Relaxed structures from a DFT study of aniline adsorbed on bare GaN(10-10)

They can include metastable forms and reference structures, such as a clean host or a free molecule. Learned potentials proposed many of the starting structures, and made any amorphous part.

A slab (C6Ga48H7N49), relaxed in r2SCAN+rVV10 with the first 48 atoms held:
110
Lattice="10.8451 0 0 -4.9375 9.0948 0 0 0 30" pbc="T T F"
N 8.517 0.959 5
N 0.464 2.475 5
N 3.256 3.991 5
N 6.048 5.507 5
N -2.005 7.022 5
N 0.787 8.538 5
Ga 1.319 0.9 5.248
Ga 4.111 2.416 5.248
Ga 6.903 3.932 5.249
Ga -1.15 5.448 5.248
Ga 1.642 6.963 5.248
Ga 4.434 8.479 5.248
Ga 6.825 0.746 5.797
Ga -1.228 2.262 5.797
Ga 1.564 3.777 5.797
Ga 4.356 5.293 5.797
Ga -3.697 6.809 5.797
Ga -0.904 8.325 5.797
N 3.105 0.939 5.881
N 5.897 2.455 5.882
N -2.155 3.97 5.882
N 0.637 5.486 5.881
N 3.429 7.002 5.881
N -4.624 8.518 5.881
N 7.118 0.207 7.729
N -0.935 1.723 7.729
N 1.857 3.238 7.729
N 4.649 4.754 7.729
N -3.404 6.27 7.729
N -0.612 7.786 7.729
Ga -0.011 0.02 7.779
Ga 2.781 1.536 7.779
Ga 5.574 3.052 7.779
Ga -2.48 4.567 7.779
Ga 0.313 6.083 7.779
Ga 3.105 7.599 7.779
N 1.699 0.199 8.649
Ga 8.215 1.515 8.622
N 4.491 1.715 8.649
Ga 0.163 3.03 8.622
N 7.283 3.232 8.65
Ga 2.955 4.546 8.622
N -0.769 4.747 8.649
Ga 5.747 6.062 8.622
N 2.023 6.262 8.649
Ga -2.306 7.577 8.622
N 4.815 7.778 8.649
Ga 0.486 9.093 8.622
Ga 1.399 0.758 10.509
N 8.515 0.956 10.476
Ga 4.191 2.268 10.508
N 0.46 2.471 10.484
Ga 6.984 3.784 10.511
N 3.255 3.983 10.477
Ga -1.071 5.306 10.51
N 6.053 5.503 10.478
Ga 1.713 6.826 10.5
N -1.996 7.025 10.481
Ga 4.511 8.343 10.502
N 0.79 8.539 10.477
Ga 1.546 3.805 11.345
Ga 4.341 5.315 11.336
Ga -3.708 6.842 11.337
Ga 6.805 0.779 11.369
N 3.09 0.965 11.406
Ga 9.59 2.285 11.358
N 5.881 2.482 11.397
N -2.164 3.996 11.403
N 0.629 5.513 11.41
N 3.415 7.018 11.387
Ga -0.909 8.364 11.365
N -4.638 8.543 11.401
N 7.131 0.191 13.216
N 1.871 3.223 13.249
N 4.652 4.723 13.235
N -3.384 6.242 13.233
N -0.595 7.769 13.246
Ga 2.82 1.51 13.338
N 9.914 1.696 13.254
Ga 5.585 2.999 13.33
Ga 8.379 4.525 13.334
Ga 0.32 6.06 13.325
Ga 3.122 7.584 13.275
Ga -4.93 9.09 13.325
Ga 5.676 6.19 13.842
Ga -2.385 7.729 13.849
Ga 0.078 3.175 13.865
Ga 2.871 4.705 13.868
Ga 5.376 0.108 14.024
Ga 8.132 1.637 13.959
N 1.697 0.207 14.142
N 7.273 3.238 14.13
N -0.769 4.754 14.15
N 4.817 7.761 14.109
N 4.491 1.718 14.157
N 2.022 6.294 14.171
H 1.56 7.615 15.637
H 3.773 8.588 15.813
N 1.078 8.498 15.901
C 8.238 0.354 16.287
C 6.854 0.411 16.476
H 0.275 8.291 16.486
H 10.114 1.329 16.621
C 9.039 1.401 16.757
C 6.278 1.513 17.098
H 5.2 1.582 17.18
C 8.468 2.499 17.383
C 7.089 2.546 17.549
H -1.758 3.321 17.718
H 6.631 3.411 18.014

A slab (C6Ga48H7N49), relaxed in r2SCAN+rVV10 with the first 48 atoms held:
110
Lattice="10.8451 0 0 -4.9375 9.0948 0 0 0 30" pbc="T T F"
N 8.517 0.959 5
N 0.464 2.475 5
N 3.256 3.991 5
N 6.048 5.507 5
N -2.005 7.022 5
N 0.787 8.538 5
Ga 1.319 0.9 5.248
Ga 4.111 2.416 5.248
Ga 6.903 3.932 5.249
Ga -1.15 5.448 5.248
Ga 1.642 6.963 5.248
Ga 4.434 8.479 5.248
Ga 6.825 0.746 5.797
Ga -1.228 2.262 5.797
Ga 1.564 3.777 5.797
Ga 4.356 5.293 5.797
Ga -3.697 6.809 5.797
Ga -0.904 8.325 5.797
N 3.105 0.939 5.881
N 5.897 2.455 5.882
N -2.155 3.97 5.882
N 0.637 5.486 5.881
N 3.429 7.002 5.881
N -4.624 8.518 5.881
N 7.118 0.207 7.729
N -0.935 1.723 7.729
N 1.857 3.238 7.729
N 4.649 4.754 7.729
N -3.404 6.27 7.729
N -0.612 7.786 7.729
Ga -0.011 0.02 7.779
Ga 2.781 1.536 7.779
Ga 5.574 3.052 7.779
Ga -2.48 4.567 7.779
Ga 0.313 6.083 7.779
Ga 3.105 7.599 7.779
N 1.699 0.199 8.649
Ga 8.215 1.515 8.622
N 4.491 1.715 8.649
Ga 0.163 3.03 8.622
N 7.283 3.232 8.65
Ga 2.955 4.546 8.622
N -0.769 4.747 8.649
Ga 5.747 6.062 8.622
N 2.023 6.262 8.649
Ga -2.306 7.577 8.622
N 4.815 7.778 8.649
Ga 0.486 9.093 8.622
Ga 1.4 0.753 10.511
N 8.511 0.955 10.48
Ga 4.192 2.269 10.508
N 0.466 2.47 10.478
Ga 6.979 3.789 10.51
N 3.263 3.989 10.477
Ga -1.076 5.31 10.503
N 6.054 5.509 10.485
Ga 1.719 6.83 10.5
N -2.001 7.024 10.477
Ga 4.511 8.338 10.509
N 0.786 8.537 10.477
Ga 9.597 2.291 11.337
Ga 1.555 3.804 11.336
Ga 4.344 5.325 11.345
Ga 6.795 0.773 11.364
N 3.091 0.969 11.398
N 5.884 2.484 11.406
N -2.168 3.998 11.402
N 0.631 5.508 11.388
Ga -3.701 6.846 11.359
N 3.411 7.024 11.409
Ga -0.921 8.362 11.369
N 6.204 8.541 11.403
N 7.126 0.186 13.244
N -0.92 1.694 13.233
N 1.881 3.222 13.236
N 4.656 4.736 13.249
N -0.604 7.769 13.218
Ga 2.82 1.501 13.331
Ga 5.575 3.007 13.338
Ga 8.377 4.541 13.327
Ga 0.316 6.062 13.277
N -3.383 6.255 13.257
Ga 3.122 7.583 13.323
Ga -4.919 9.083 13.334
Ga 8.133 1.665 13.847
Ga 0.094 3.165 13.844
Ga 2.868 4.705 13.868
Ga 5.673 6.214 13.866
Ga 5.361 0.102 14.023
Ga -2.363 7.719 13.96
N 1.7 0.216 14.132
N 7.279 3.239 14.142
N -0.757 4.74 14.114
N 4.809 7.784 14.149
N 4.491 1.72 14.156
N 1.998 6.282 14.171
H 1.156 7.391 15.628
H -0.886 6.09 15.828
N 0.688 8.28 15.897
C -1.333 6.961 16.307
C -0.608 8.142 16.488
H 1.311 8.839 16.471
H -3.186 5.949 16.663
C -2.643 6.88 16.793
C 3.744 0.14 17.117
H 4.29 1.073 17.192
C -3.227 7.966 17.429
C 2.441 0.043 17.587
H -4.25 7.909 17.779
H 1.986 0.904 18.06

A slab (C6Ga48H7N49), relaxed in r2SCAN+rVV10 with the first 48 atoms held:
110
Lattice="10.8451 0 0 -4.9375 9.0948 0 0 0 30" pbc="T T F"
N 8.517 0.959 5
N 0.464 2.475 5
N 3.256 3.991 5
N 6.048 5.507 5
N -2.005 7.022 5
N 0.787 8.538 5
Ga 1.319 0.9 5.248
Ga 4.111 2.416 5.248
Ga 6.903 3.932 5.249
Ga -1.15 5.448 5.248
Ga 1.642 6.963 5.248
Ga 4.434 8.479 5.248
Ga 6.825 0.746 5.797
Ga -1.228 2.262 5.797
Ga 1.564 3.777 5.797
Ga 4.356 5.293 5.797
Ga -3.697 6.809 5.797
Ga -0.904 8.325 5.797
N 3.105 0.939 5.881
N 5.897 2.455 5.882
N -2.155 3.97 5.882
N 0.637 5.486 5.881
N 3.429 7.002 5.881
N -4.624 8.518 5.881
N 7.118 0.207 7.729
N -0.935 1.723 7.729
N 1.857 3.238 7.729
N 4.649 4.754 7.729
N -3.404 6.27 7.729
N -0.612 7.786 7.729
Ga -0.011 0.02 7.779
Ga 2.781 1.536 7.779
Ga 5.574 3.052 7.779
Ga -2.48 4.567 7.779
Ga 0.313 6.083 7.779
Ga 3.105 7.599 7.779
N 1.699 0.199 8.649
Ga 8.215 1.515 8.622
N 4.491 1.715 8.649
Ga 0.163 3.03 8.622
N 7.283 3.232 8.65
Ga 2.955 4.546 8.622
N -0.769 4.747 8.649
Ga 5.747 6.062 8.622
N 2.023 6.262 8.649
Ga -2.306 7.577 8.622
N 4.815 7.778 8.649
Ga 0.486 9.093 8.622
Ga 1.392 0.761 10.506
N 8.527 0.965 10.485
Ga 4.186 2.278 10.506
N 0.468 2.475 10.482
Ga 6.979 3.791 10.506
N 3.252 3.987 10.482
Ga -1.074 5.3 10.503
N 6.036 5.5 10.485
Ga 1.724 6.818 10.503
N -2.008 7.017 10.478
Ga 4.509 8.337 10.505
N 0.792 8.537 10.477
Ga 6.812 0.785 11.338
Ga 7.12 6.841 11.338
Ga -0.926 8.363 11.33
N 3.089 0.967 11.395
Ga -1.228 2.299 11.371
N 5.883 2.485 11.401
Ga 1.551 3.799 11.381
N 8.675 3.992 11.397
Ga 4.323 5.313 11.371
N 0.626 5.505 11.381
N 3.417 7.025 11.398
N 6.201 8.545 11.4
N 7.143 0.182 13.23
N 7.444 6.233 13.229
N -0.594 7.752 13.217
Ga 2.79 1.515 13.322
N -0.908 1.716 13.276
Ga 5.588 3.028 13.33
N 1.863 3.222 13.253
Ga -2.46 4.53 13.315
N 4.637 4.726 13.278
Ga 0.335 6.04 13.273
Ga 3.122 7.561 13.317
Ga 5.906 9.088 13.328
Ga 5.353 0.131 13.832
Ga -2.381 7.705 13.83
Ga 8.14 1.662 13.865
Ga 5.661 6.205 13.865
Ga 0.113 3.162 14.032
Ga 2.866 4.656 14.029
N 1.706 0.178 14.1
N 4.501 1.698 14.103
N 7.282 3.235 14.143
N -0.783 4.773 14.116
N 2.006 6.285 14.12
N 4.81 7.782 14.144
H -0.28 5.405 16.091
H 1.189 6.196 16.103
C 0.544 3.055 16.484
C 2.691 4.208 16.498
C 1.272 4.275 16.526
H 0.654 0.914 16.626
C 1.222 1.836 16.613
H 4.413 2.933 16.647
C 3.331 2.97 16.625
H -0.536 3.095 16.604
H 3.253 5.129 16.624
N 0.631 5.467 16.556
H 3.115 0.839 16.731
C 2.605 1.79 16.684
